Relaxed structures from a DFT study of interstitial H in amorphous Ga-Zn oxide (Ga:Zn = 2:1)

They can include metastable forms and reference structures, such as a clean host or a free molecule. Learned potentials proposed many of the starting structures, and made any amorphous part.

A periodic cell (Ga48HO96Zn24, charge +1), relaxed in HSE06:
169
Lattice="12.9388 0 0 0 12.9388 0 0 0 12.9388" pbc="T T T"
O 10.207 12.409 0.008
Zn 0.485 2.955 0.075
Zn 10.217 3.368 0.103
Ga 5.486 4.688 0.071
O 3.801 5.399 0.126
O 1.286 8.773 0.138
O 7.444 1.232 0.209
O 4.314 8.303 0.296
O 8.93 4.786 0.389
Zn 3.731 12.678 0.526
Ga 9.144 0.794 0.764
O 5.246 3.025 0.936
O 6.981 9.349 0.883
Ga 5.209 9.79 0.875
O 11.765 10.092 1.07
O 6.096 5.989 1.171
Ga 10.054 6.063 1.21
Ga 0.968 7.329 1.218
H 4.358 3.054 1.32
Ga 4.358 6.841 1.395
O 1.857 12.429 1.389
Ga 6.222 1.486 1.527
O 10.332 2.017 1.512
Ga 10.573 11.508 1.623
O 9.735 7.776 1.726
O 4.832 0.419 1.903
O 0.464 2.503 1.938
O 2.55 7.028 2.11
O 12.059 12.557 2.244
Ga 11.893 1.469 2.287
O 12.484 7.427 2.321
Ga 11.214 8.792 2.333
Zn 8.256 8.909 2.253
O 9.014 12.607 2.26
O 10.708 4.891 2.413
O 4.774 9.941 2.626
O 9.788 10.183 2.704
Ga 0.798 11.938 2.837
O 3.009 4.064 2.878
Zn 6.54 5.551 3.019
O 7.132 1.47 3.17
Ga 1.224 3.545 3.22
O 1.167 10.122 3.205
O 4.761 6.595 3.289
Zn 3.053 10.161 3.296
Ga 2.665 5.854 3.521
Ga 7.838 12.704 3.632
O 0.886 5.26 3.656
O 8.226 6.124 3.708
Ga 9.591 4.91 3.841
Zn 4.721 12.904 3.818
Zn 4.261 3.252 3.949
O 5.991 4.019 4.029
O 7.413 9.002 3.991
O 11.759 1.765 4.117
Zn 12.393 6.456 4.115
Ga 5.894 9.984 4.126
O 11.561 9.122 4.215
O 6.384 11.762 4.167
Zn 9.932 1.777 4.407
O 3.345 11.719 4.376
O 0.834 12.68 4.538
O 8.878 3.325 4.586
Zn 9.928 10.033 4.617
Ga 6.835 2.569 4.681
Ga 0.379 9.29 4.711
O 4.845 1.673 4.812
O 1.399 2.751 4.871
O 8.9 0.311 5.042
O 10.818 5.719 5.018
Ga 4.75 7.182 5.038
Zn 7.792 7.453 5.062
Ga 0.259 1.306 5.23
O 4.684 9.028 5.221
O 3.164 6.232 5.297
O 0.718 7.577 5.301
Ga 2.216 11.791 5.82
O 6.207 6.758 6.032
O 0.967 10.399 6.058
O 9.093 10.674 6.133
Zn 3.794 1.61 6.419
O 9.232 7.939 6.427
O 7.165 2.303 6.469
Ga 9.922 6.234 6.477
Ga 1.188 3.544 6.589
Ga 1.864 6.683 6.561
O 2.142 0.533 6.712
Zn 8.837 3.329 6.656
Ga 9.052 12.431 6.665
O 12.764 2.238 6.834
O 8.403 5.184 6.751
O 0.609 5.26 7.011
O 2.948 3.265 7.062
Zn 4.149 9.308 7.123
O 3.529 11.107 7.133
Ga 6.773 5.744 7.451
Ga 9.197 9.44 7.507
O 10.627 12.759 7.479
O 2.453 8.175 7.571
Zn 0.929 9.345 7.653
O 7.598 12.62 7.804
O 4.915 0.881 7.865
Ga 6.702 1.318 7.936
O 9.914 2.505 7.922
Ga 11.459 1.462 8.033
O 10.7 5.713 8.047
O 5.671 4.495 8.211
O 2.964 5.777 8.181
Ga 3.826 4.205 8.371
Ga 12.494 5.979 8.415
O 12.777 7.763 8.375
O 10.686 9.995 8.434
Ga 4.152 12.236 8.41
O 12.797 0.119 8.476
Ga 1.537 0.701 8.469
O 4.883 8.154 8.515
O 7.742 9.774 8.56
Ga 11.647 11.632 8.739
O 7.607 6.695 8.829
Ga 3.353 7.332 9.071
O 0.162 10.354 9.122
Ga 7.266 11.418 9.209
Ga 9.339 6.216 9.267
Zn 6.623 8.305 9.266
O 1.555 2.248 9.461
Ga 11.777 8.86 9.464
O 5.414 11.444 9.504
O 2.669 12.564 9.455
O 7.199 2.048 9.58
Zn 9.679 2.96 9.807
O 11.556 2.103 9.858
Zn 6.072 3.567 9.939
O 10.278 7.651 9.875
O 4.09 3.308 10.036
O 12.793 5.248 10.069
Zn 0.076 3.3 10.247
Zn 1.716 10.985 10.162
O 9.156 4.752 10.358
O 10.97 12.19 10.382
O 3.18 9.726 10.509
O 7.924 12.093 10.74
O 2.825 6.865 10.782
Ga 2.783 2.281 10.853
Ga 4.824 10.408 10.931
O 6.224 9.196 10.984
Zn 7.792 1.022 11.142
Ga 11.233 0.83 11.281
O 11.859 8.995 11.315
Zn 9.578 11.312 11.399
O 6.515 4.541 11.546
O 9.634 1.828 11.657
O 1.819 3.663 11.729
Ga 10.193 8.059 11.692
Ga 8.14 5.36 11.801
Ga 12.297 5.6 11.835
O 8.315 7.176 11.811
O 0.772 11.358 11.84
Ga 2.415 5.431 11.876
Zn 2.833 8.48 11.955
O 9.207 9.57 12.031
O 2.726 0.917 12.124
O 11.904 3.865 12.242
Ga 7.536 8.816 12.177
O 12.706 1.151 12.4
O 10.996 6.621 12.576
Ga 12.873 9.894 12.557
O 4.686 11.131 12.652
Ga 1.147 12.926 12.68
O 0.891 6.002 12.806

A periodic cell (Ga48HO96Zn24, charge +1), relaxed in r2SCAN:
169
Lattice="12.9388 0 0 0 12.9388 0 0 0 12.9388" pbc="T T T"
Zn 10.191 3.353 0.048
Zn 0.468 2.934 0.092
O 7.431 1.212 0.175
O 1.362 8.801 0.183
Ga 5.469 4.392 0.282
O 4.357 8.262 0.319
O 8.932 4.771 0.47
Zn 3.727 12.7 0.511
Ga 9.131 0.799 0.742
O 6.973 9.319 0.911
Ga 5.211 9.834 0.873
O 11.797 10.103 1.072
Ga 1.066 7.338 1.239
O 5.162 2.921 1.265
O 5.921 5.851 1.262
Ga 10.068 6.053 1.256
O 1.856 12.427 1.39
Ga 6.207 1.428 1.515
O 10.319 2.033 1.494
Ga 10.567 11.515 1.608
Ga 4.516 7.043 1.679
O 9.764 7.793 1.699
O 4.979 0.139 1.857
O 0.44 2.484 1.941
O 2.659 6.985 2.185
O 9.001 12.601 2.234
O 12.048 12.561 2.225
Ga 11.857 1.47 2.305
O 12.57 7.457 2.327
Ga 11.249 8.797 2.329
Zn 8.28 8.903 2.265
O 10.826 4.972 2.48
O 4.781 9.886 2.646
O 9.813 10.181 2.691
O 2.887 4.176 2.82
Ga 0.78 11.931 2.824
Zn 6.642 5.578 3.1
O 7.12 1.462 3.185
Zn 4.431 3.204 3.182
Ga 1.183 3.521 3.24
O 1.164 10.113 3.201
Zn 3.055 10.178 3.291
O 5.19 6.985 3.389
Ga 2.491 5.833 3.622
Ga 7.838 12.708 3.629
O 8.33 6.172 3.723
O 0.767 5.213 3.786
Zn 4.726 12.85 3.783
Ga 9.678 4.922 3.893
O 5.944 4.07 4.016
O 11.752 1.759 4.133
Zn 12.329 6.508 4.119
O 7.537 9.059 4.052
Ga 5.944 9.964 4.148
O 11.533 9.057 4.233
O 6.396 11.752 4.204
Zn 9.916 1.785 4.428
O 3.339 11.709 4.394
O 0.809 12.658 4.531
O 4.729 1.729 4.581
O 8.96 3.371 4.593
Zn 9.849 9.978 4.601
Ga 6.564 2.508 4.672
Ga 0.364 9.285 4.712
O 1.398 2.722 4.882
O 8.931 0.281 5.03
O 10.859 5.73 5.114
Ga 4.808 7.245 5.14
Zn 7.831 7.456 5.101
Ga 0.251 1.286 5.254
O 3.217 6.275 5.273
O 0.774 7.568 5.259
O 4.752 9.098 5.317
Ga 2.172 11.796 5.812
O 6.264 6.779 6.122
O 0.917 10.403 6.066
Zn 3.726 1.691 6.227
O 9.105 10.65 6.157
O 7.097 2.303 6.411
O 9.245 7.902 6.505
Zn 8.807 3.285 6.58
Ga 1.161 3.555 6.581
Ga 9.94 6.195 6.575
Ga 1.886 6.692 6.562
O 2.097 0.57 6.664
Ga 9.052 12.419 6.66
O 12.728 2.253 6.845
O 8.425 5.144 6.847
O 0.623 5.28 7.032
O 2.919 3.263 7.069
Zn 4.17 9.386 7.169
O 3.431 11.129 7.176
Ga 6.797 5.721 7.518
O 2.467 8.201 7.55
Ga 9.212 9.429 7.538
O 10.637 12.737 7.47
O 4.873 0.92 7.719
Zn 0.941 9.365 7.668
O 7.582 12.639 7.784
Ga 6.664 1.339 7.905
O 9.822 2.44 7.904
Ga 11.421 1.461 8.03
O 10.729 5.655 8.15
O 3.006 5.795 8.171
O 5.681 4.478 8.273
Ga 1.522 0.751 8.433
Ga 3.83 4.185 8.363
O 12.792 7.768 8.39
Ga 4.134 12.309 8.372
O 12.792 0.135 8.505
Ga 12.529 5.978 8.463
O 4.898 8.209 8.535
O 10.689 9.984 8.483
O 7.743 9.779 8.576
Ga 11.655 11.628 8.735
O 7.603 6.671 8.919
Ga 3.358 7.378 9.047
O 0.174 10.36 9.14
Ga 7.261 11.439 9.188
Zn 6.648 8.305 9.273
O 1.515 2.286 9.446
Ga 9.34 6.184 9.351
Ga 11.791 8.852 9.499
O 5.398 11.479 9.461
O 2.673 12.646 9.458
O 7.17 2.043 9.569
O 11.496 2.121 9.847
Zn 9.579 2.93 9.773
O 10.286 7.634 9.928
O 4.07 3.274 10.027
Zn 6.047 3.559 10.018
O 12.927 5.281 10.134
Zn 1.736 11.035 10.133
Zn 0.022 3.283 10.272
O 9.122 4.712 10.436
O 10.953 12.181 10.371
O 3.173 9.728 10.475
O 7.907 12.084 10.742
Ga 2.758 2.242 10.832
O 2.794 6.921 10.755
Ga 4.826 10.42 10.883
O 6.213 9.19 10.989
Zn 7.757 1.015 11.138
Ga 11.208 0.821 11.274
O 11.893 8.961 11.354
Zn 9.569 11.3 11.384
O 9.609 1.827 11.657
O 1.782 3.621 11.729
O 6.506 4.397 11.706
Ga 2.267 5.401 11.671
Ga 10.201 8.055 11.745
O 0.795 11.349 11.827
Ga 8.09 5.318 11.885
Ga 12.298 5.606 11.88
O 8.288 7.143 11.873
Zn 2.866 8.526 11.961
O 9.2 9.566 12.046
O 2.716 0.899 12.124
H 4.378 6.101 12.111
O 11.898 3.861 12.232
Ga 7.526 8.805 12.189
O 12.7 1.153 12.367
O 3.936 5.36 12.558
O 10.996 6.608 12.611
Ga 12.914 9.891 12.571
O 4.644 11.108 12.615
Ga 1.133 12.921 12.681
O 0.93 6.001 12.831
O 10.212 12.413 12.921

A periodic cell (Ga48HO96Zn24, charge +1), relaxed in HSE06:
169
Lattice="12.9388 0 0 0 12.9388 0 0 0 12.9388" pbc="T T T"
Zn 10.181 3.337 0.049
O 10.186 12.393 0.017
Zn 0.455 2.932 0.088
O 7.456 1.206 0.197
O 1.355 8.773 0.17
Ga 5.479 4.393 0.274
O 4.363 8.266 0.332
O 8.94 4.776 0.449
Zn 3.733 12.704 0.508
Ga 9.131 0.769 0.793
O 6.984 9.32 0.902
Ga 5.227 9.832 0.875
O 11.803 10.09 1.073
Ga 10.069 6.053 1.244
Ga 1.064 7.32 1.233
O 5.183 2.923 1.256
O 5.906 5.84 1.269
O 1.858 12.441 1.388
Ga 6.221 1.432 1.522
O 10.328 2.014 1.487
Ga 10.584 11.502 1.621
Ga 4.516 7.037 1.676
O 9.771 7.785 1.712
O 4.979 0.162 1.854
O 0.432 2.491 1.943
O 2.66 6.955 2.167
O 12.064 12.553 2.22
Ga 11.864 1.459 2.303
O 12.579 7.453 2.326
Ga 11.256 8.786 2.328
Zn 8.289 8.912 2.264
O 9.018 12.6 2.291
O 10.803 4.968 2.471
O 4.795 9.894 2.644
O 9.828 10.176 2.697
O 2.883 4.161 2.833
Ga 0.798 11.936 2.827
Zn 6.631 5.568 3.11
O 7.11 1.459 3.205
Zn 4.433 3.19 3.166
Ga 1.177 3.522 3.24
O 1.181 10.12 3.202
Zn 3.074 10.181 3.307
O 5.176 6.977 3.386
Ga 2.498 5.822 3.617
O 8.318 6.162 3.737
Ga 7.833 12.714 3.661
O 0.774 5.215 3.776
Zn 4.73 12.847 3.779
Ga 9.679 4.932 3.896
O 5.938 4.052 4.014
O 7.528 9.056 4.045
O 11.748 1.728 4.127
Zn 12.346 6.514 4.132
Ga 5.946 9.961 4.147
O 11.556 9.061 4.225
O 6.395 11.748 4.21
Zn 9.913 1.783 4.425
O 3.331 11.722 4.391
O 0.809 12.661 4.531
O 4.717 1.723 4.589
O 8.996 3.383 4.613
Zn 9.891 9.986 4.609
Ga 6.53 2.495 4.691
Ga 0.38 9.289 4.703
O 1.377 2.729 4.882
O 8.914 0.3 5.059
O 10.851 5.76 5.107
Ga 4.805 7.242 5.133
Zn 7.822 7.461 5.101
Ga 0.247 1.286 5.248
O 3.21 6.285 5.264
O 0.78 7.577 5.267
O 4.75 9.092 5.309
Ga 2.174 11.799 5.813
O 6.252 6.778 6.12
O 0.927 10.402 6.058
Zn 3.718 1.687 6.241
O 9.13 10.661 6.157
O 7.08 2.308 6.422
O 9.239 7.914 6.505
Zn 8.79 3.297 6.589
Ga 1.153 3.552 6.582
Ga 9.93 6.208 6.566
Ga 1.888 6.69 6.561
O 2.092 0.564 6.667
Ga 9.045 12.422 6.674
O 12.724 2.249 6.836
O 8.421 5.16 6.856
O 0.625 5.28 7.038
O 2.911 3.271 7.065
Zn 4.158 9.38 7.161
O 3.442 11.133 7.165
Ga 6.792 5.732 7.52
Ga 9.211 9.441 7.536
O 10.611 12.745 7.506
O 2.456 8.194 7.558
O 4.866 0.908 7.721
Zn 0.924 9.36 7.659
O 7.571 12.64 7.786
Ga 6.651 1.334 7.912
O 9.834 2.463 7.907
Ga 11.418 1.466 8.023
O 10.722 5.682 8.139
O 3.006 5.795 8.159
O 5.673 4.496 8.276
Ga 1.514 0.733 8.432
Ga 3.828 4.189 8.354
O 12.779 7.773 8.392
Ga 4.129 12.3 8.374
O 12.782 0.13 8.479
Ga 12.518 5.987 8.456
O 4.884 8.21 8.537
O 10.683 9.991 8.49
O 7.737 9.794 8.561
Ga 11.646 11.634 8.752
O 7.599 6.688 8.912
Ga 3.356 7.367 9.041
O 0.168 10.362 9.137
Ga 7.254 11.444 9.189
Ga 9.333 6.201 9.339
Zn 6.637 8.322 9.263
O 1.523 2.267 9.439
O 2.662 12.627 9.447
Ga 11.787 8.86 9.498
O 5.395 11.482 9.469
O 7.128 2.025 9.579
O 11.526 2.128 9.833
Zn 9.618 2.953 9.776
O 10.286 7.638 9.925
O 4.056 3.28 10.018
Zn 6.034 3.559 10.017
O 12.904 5.285 10.124
Zn 1.732 11.021 10.146
Zn 0.049 3.294 10.256
O 9.118 4.73 10.418
O 10.971 12.187 10.396
O 3.183 9.737 10.499
O 7.913 12.087 10.731
Ga 2.756 2.242 10.825
O 2.803 6.906 10.75
Ga 4.832 10.427 10.895
O 6.219 9.198 10.992
Zn 7.773 1.016 11.142
Ga 11.22 0.845 11.253
O 11.894 8.963 11.35
Zn 9.565 11.312 11.399
O 9.621 1.834 11.621
O 1.77 3.621 11.71
O 6.511 4.405 11.701
Ga 2.269 5.396 11.675
Ga 10.205 8.055 11.735
O 0.802 11.338 11.845
Ga 8.096 5.323 11.871
Ga 12.292 5.599 11.874
O 8.288 7.144 11.87
Zn 2.877 8.513 11.963
O 9.203 9.559 12.031
O 2.714 0.899 12.111
H 4.379 6.08 12.084
O 11.89 3.862 12.235
Ga 7.533 8.805 12.182
O 12.703 1.145 12.362
O 3.945 5.345 12.538
O 11 6.613 12.604
Ga 12.916 9.877 12.573
O 4.662 11.11 12.624
Ga 1.135 12.918 12.678
O 0.926 5.989 12.821

A periodic cell (Ga48HO96Zn24, charge -1), relaxed in r2SCAN:
169
Lattice="12.9388 0 0 0 12.9388 0 0 0 12.9388" pbc="T T T"
Zn 10.221 3.355 0.009
Zn 0.515 2.993 0.104
O 1.278 8.756 0.099
O 7.405 1.182 0.15
O 3.86 5.397 0.173
Ga 5.472 4.488 0.292
O 4.373 8.299 0.285
O 8.973 4.772 0.425
Ga 9.111 0.812 0.723
Zn 3.613 12.388 0.696
O 6.978 9.29 0.899
Ga 5.198 9.824 0.935
O 11.766 10.137 1.066
O 6.151 5.938 1.21
Ga 10.109 6.051 1.214
Ga 1.007 7.347 1.24
H 3.107 10.724 1.249
O 5.273 2.983 1.293
Ga 4.426 6.846 1.409
Ga 6.17 1.406 1.487
O 10.288 2.051 1.48
O 1.658 12.741 1.487
Ga 10.516 11.528 1.604
O 9.757 7.776 1.677
O 4.909 0.177 1.891
O 0.374 2.615 1.959
O 2.589 7.074 2.131
Zn 8.244 8.841 2.239
O 8.947 12.599 2.2
Ga 11.844 1.529 2.295
O 12.504 7.472 2.322
Ga 11.213 8.824 2.326
O 11.919 12.605 2.306
O 10.828 4.952 2.445
O 9.747 10.175 2.644
O 4.9 9.725 2.737
O 2.913 4.149 2.836
Zn 3.033 10.381 2.868
Ga 0.671 11.985 2.852
Zn 6.601 5.518 3.059
O 7.104 1.432 3.176
Zn 4.459 3.182 3.154
O 1.066 10.191 3.2
Ga 1.185 3.621 3.254
O 4.791 6.575 3.322
Ga 2.698 5.882 3.546
Ga 7.82 12.69 3.62
O 8.293 6.14 3.706
O 0.888 5.332 3.786
Zn 4.714 12.814 3.808
Ga 9.677 4.924 3.853
O 11.74 1.823 4.131
O 5.957 4.032 4.05
Zn 12.377 6.534 4.124
O 7.611 9.033 4.086
O 11.472 9.104 4.225
Ga 5.981 9.932 4.204
O 3.321 11.639 4.327
O 6.408 11.733 4.256
Zn 9.899 1.759 4.389
O 4.727 1.696 4.601
O 8.985 3.365 4.564
Zn 9.713 9.917 4.555
O 0.788 12.698 4.567
Ga 6.546 2.456 4.673
Ga 0.31 9.361 4.703
O 1.375 2.773 4.885
O 8.952 0.246 5.003
O 10.86 5.742 5.071
Ga 4.798 7.158 5.077
Zn 7.829 7.399 5.109
Ga 0.23 1.335 5.242
O 3.164 6.298 5.333
O 0.67 7.657 5.331
O 4.91 8.975 5.397
Ga 2.19 11.77 5.77
O 6.26 6.638 6.036
O 0.894 10.436 6.091
Zn 3.741 1.667 6.246
O 9.108 10.639 6.159
O 7.128 2.253 6.397
Zn 8.828 3.258 6.539
Ga 9.944 6.17 6.546
Ga 1.819 6.74 6.53
O 9.245 7.878 6.499
Ga 1.187 3.581 6.586
Ga 9.081 12.405 6.646
O 2.152 0.529 6.68
O 8.436 5.109 6.819
O 12.753 2.266 6.861
O 0.609 5.298 7.012
O 2.918 3.219 7.107
O 3.484 11.07 7.115
Zn 4.169 9.295 7.18
Ga 6.793 5.657 7.486
Ga 9.229 9.41 7.525
O 10.667 12.738 7.452
O 2.449 8.156 7.614
O 4.9 0.877 7.72
Zn 0.955 9.367 7.67
O 7.612 12.615 7.774
Ga 6.685 1.306 7.901
O 9.832 2.429 7.881
Ga 11.441 1.466 8.03
O 10.72 5.647 8.125
O 2.973 5.714 8.245
O 5.688 4.417 8.261
Ga 4.144 12.248 8.338
Ga 1.555 0.745 8.44
Ga 3.828 4.137 8.414
Ga 12.515 5.982 8.448
O 12.776 7.773 8.389
O 12.812 0.148 8.513
O 4.884 8.105 8.543
O 7.746 9.736 8.545
O 10.698 9.997 8.467
Ga 11.683 11.634 8.731
O 7.602 6.64 8.864
Ga 3.356 7.275 9.104
O 0.191 10.364 9.154
Ga 7.27 11.393 9.163
Ga 9.335 6.173 9.334
Zn 6.64 8.259 9.253
O 5.415 11.431 9.425
O 2.69 12.596 9.425
O 1.532 2.256 9.5
Ga 11.787 8.863 9.491
O 7.205 2.027 9.555
O 11.49 2.131 9.835
Zn 9.56 2.923 9.751
O 10.277 7.633 9.897
Zn 6.072 3.534 10.025
O 4.109 3.211 10.055
O 12.861 5.253 10.089
Zn 1.752 11.035 10.188
Zn 0.041 3.28 10.283
O 9.088 4.702 10.412
O 10.964 12.189 10.363
O 3.202 9.767 10.541
O 7.935 12.065 10.697
O 2.83 6.867 10.833
Ga 2.778 2.228 10.896
O 6.255 9.17 10.933
Ga 4.881 10.419 10.916
Zn 7.746 0.979 11.129
Ga 11.203 0.836 11.263
O 11.84 9.023 11.335
Zn 9.584 11.286 11.375
O 9.595 1.827 11.64
O 6.48 4.411 11.688
Ga 10.186 8.05 11.719
O 1.859 3.651 11.772
Ga 12.353 5.613 11.847
O 8.304 7.139 11.826
Ga 8.065 5.322 11.884
Ga 2.471 5.415 11.941
O 0.79 11.39 11.869
Zn 2.882 8.505 11.983
O 9.186 9.559 12.028
O 2.734 0.85 12.127
O 11.926 3.868 12.205
Ga 7.509 8.787 12.183
O 12.673 1.212 12.359
O 11.033 6.619 12.572
Ga 12.884 9.918 12.566
O 4.918 11.158 12.601
Ga 1.12 0.058 12.686
O 0.925 5.971 12.867
O 10.198 12.427 12.905

A periodic cell (Ga48HO96Zn24, charge -1), relaxed in HSE06:
169
Lattice="12.9388 0 0 0 12.9388 0 0 0 12.9388" pbc="T T T"
Zn 10.21 3.34 0.007
O 10.168 12.405 0.002
Zn 0.503 2.99 0.1
O 1.275 8.738 0.094
O 7.432 1.178 0.173
O 3.859 5.382 0.158
Ga 5.472 4.482 0.282
O 4.374 8.288 0.299
O 8.978 4.776 0.403
Zn 3.631 12.395 0.694
Ga 9.113 0.784 0.776
O 6.984 9.28 0.89
Ga 5.207 9.811 0.935
O 11.772 10.124 1.068
O 6.133 5.919 1.218
Ga 10.104 6.051 1.204
Ga 1.007 7.333 1.234
H 3.109 10.717 1.24
O 5.283 2.975 1.281
Ga 4.42 6.826 1.405
Ga 6.185 1.409 1.494
O 10.299 2.035 1.472
O 1.669 12.741 1.482
Ga 10.535 11.517 1.62
O 9.764 7.769 1.687
O 4.922 0.185 1.889
O 0.372 2.618 1.96
O 2.586 7.046 2.119
Zn 8.254 8.852 2.234
Ga 11.853 1.519 2.291
O 12.514 7.468 2.32
Ga 11.221 8.814 2.325
O 8.973 12.604 2.264
O 11.942 12.599 2.293
O 10.803 4.951 2.439
O 9.762 10.17 2.648
O 4.914 9.736 2.734
O 2.91 4.141 2.848
Zn 3.044 10.377 2.871
Ga 0.692 11.991 2.854
Zn 4.458 3.17 3.138
Zn 6.595 5.506 3.065
O 7.095 1.431 3.195
O 1.075 10.198 3.203
Ga 1.183 3.622 3.253
O 4.779 6.571 3.322
Ga 2.699 5.875 3.547
O 8.282 6.133 3.718
Ga 7.816 12.697 3.654
O 0.892 5.329 3.783
Zn 4.718 12.809 3.804
Ga 9.677 4.935 3.858
O 5.95 4.014 4.044
O 11.735 1.793 4.122
Zn 12.392 6.541 4.133
O 7.614 9.037 4.083
O 11.489 9.101 4.219
Ga 5.987 9.928 4.203
O 3.311 11.649 4.32
O 6.408 11.727 4.263
Zn 9.894 1.76 4.383
O 4.715 1.689 4.607
O 9.018 3.377 4.585
Zn 9.733 9.906 4.561
O 0.79 12.703 4.566
Ga 6.515 2.445 4.691
Ga 0.321 9.364 4.697
O 1.356 2.78 4.883
O 8.93 0.271 5.037
O 10.854 5.769 5.067
Ga 4.794 7.154 5.072
Zn 7.821 7.404 5.11
Ga 0.226 1.337 5.234
O 3.158 6.308 5.328
O 0.677 7.666 5.339
O 4.915 8.967 5.389
Ga 2.192 11.771 5.768
O 6.25 6.636 6.034
O 0.9 10.436 6.083
O 9.132 10.649 6.159
Zn 3.732 1.665 6.26
O 7.108 2.262 6.411
Ga 9.939 6.186 6.541
Ga 1.822 6.739 6.535
O 9.242 7.891 6.499
Zn 8.809 3.27 6.55
Ga 1.179 3.58 6.584
O 2.149 0.522 6.683
Ga 9.075 12.408 6.661
O 8.434 5.127 6.826
O 12.749 2.264 6.85
O 0.612 5.298 7.022
O 2.912 3.232 7.101
O 3.495 11.073 7.103
Zn 4.159 9.291 7.167
Ga 6.791 5.669 7.487
Ga 9.228 9.423 7.525
O 10.642 12.746 7.489
O 2.439 8.155 7.62
O 4.893 0.864 7.72
Zn 0.936 9.364 7.661
O 7.601 12.616 7.776
Ga 6.671 1.301 7.908
O 9.844 2.452 7.885
Ga 11.439 1.471 8.021
O 10.714 5.674 8.118
O 2.977 5.722 8.233
O 5.682 4.436 8.263
Ga 4.14 12.239 8.339
Ga 1.548 0.726 8.438
Ga 3.827 4.147 8.403
Ga 12.507 5.992 8.445
O 12.765 7.778 8.392
O 12.804 0.143 8.488
O 4.872 8.114 8.545
O 7.742 9.752 8.533
O 10.692 10.004 8.477
Ga 11.674 11.641 8.749
O 7.6 6.657 8.856
Ga 3.352 7.275 9.099
Zn 6.631 8.276 9.242
O 0.184 10.366 9.152
Ga 7.263 11.4 9.165
Ga 9.328 6.19 9.326
O 5.411 11.432 9.432
O 2.68 12.576 9.413
O 1.541 2.238 9.489
Ga 11.784 8.872 9.493
O 7.161 2.008 9.565
O 11.524 2.141 9.82
Zn 9.604 2.947 9.754
O 10.278 7.638 9.896
O 4.094 3.224 10.045
Zn 6.058 3.534 10.023
O 12.844 5.26 10.084
Zn 1.749 11.022 10.198
Zn 0.072 3.294 10.269
O 9.082 4.718 10.394
O 10.981 12.196 10.388
O 3.209 9.77 10.558
O 7.941 12.069 10.688
O 2.833 6.857 10.825
Ga 2.776 2.23 10.886
O 6.259 9.173 10.934
Ga 4.886 10.419 10.922
Zn 7.765 0.982 11.134
Ga 11.22 0.861 11.24
O 11.845 9.021 11.335
Zn 9.579 11.299 11.392
O 9.611 1.835 11.602
O 6.481 4.416 11.685
Ga 10.191 8.05 11.712
O 1.845 3.651 11.752
Ga 12.346 5.607 11.845
O 8.304 7.138 11.823
Ga 8.066 5.324 11.87
Ga 2.467 5.411 11.934
O 0.797 11.38 11.884
Zn 2.889 8.495 11.986
O 9.188 9.552 12.015
O 2.73 0.852 12.112
O 11.919 3.869 12.207
Ga 7.516 8.786 12.175
O 12.679 1.203 12.353
O 11.032 6.621 12.567
Ga 12.889 9.907 12.57
O 4.926 11.145 12.607
Ga 1.125 0.052 12.684
O 0.922 5.966 12.854
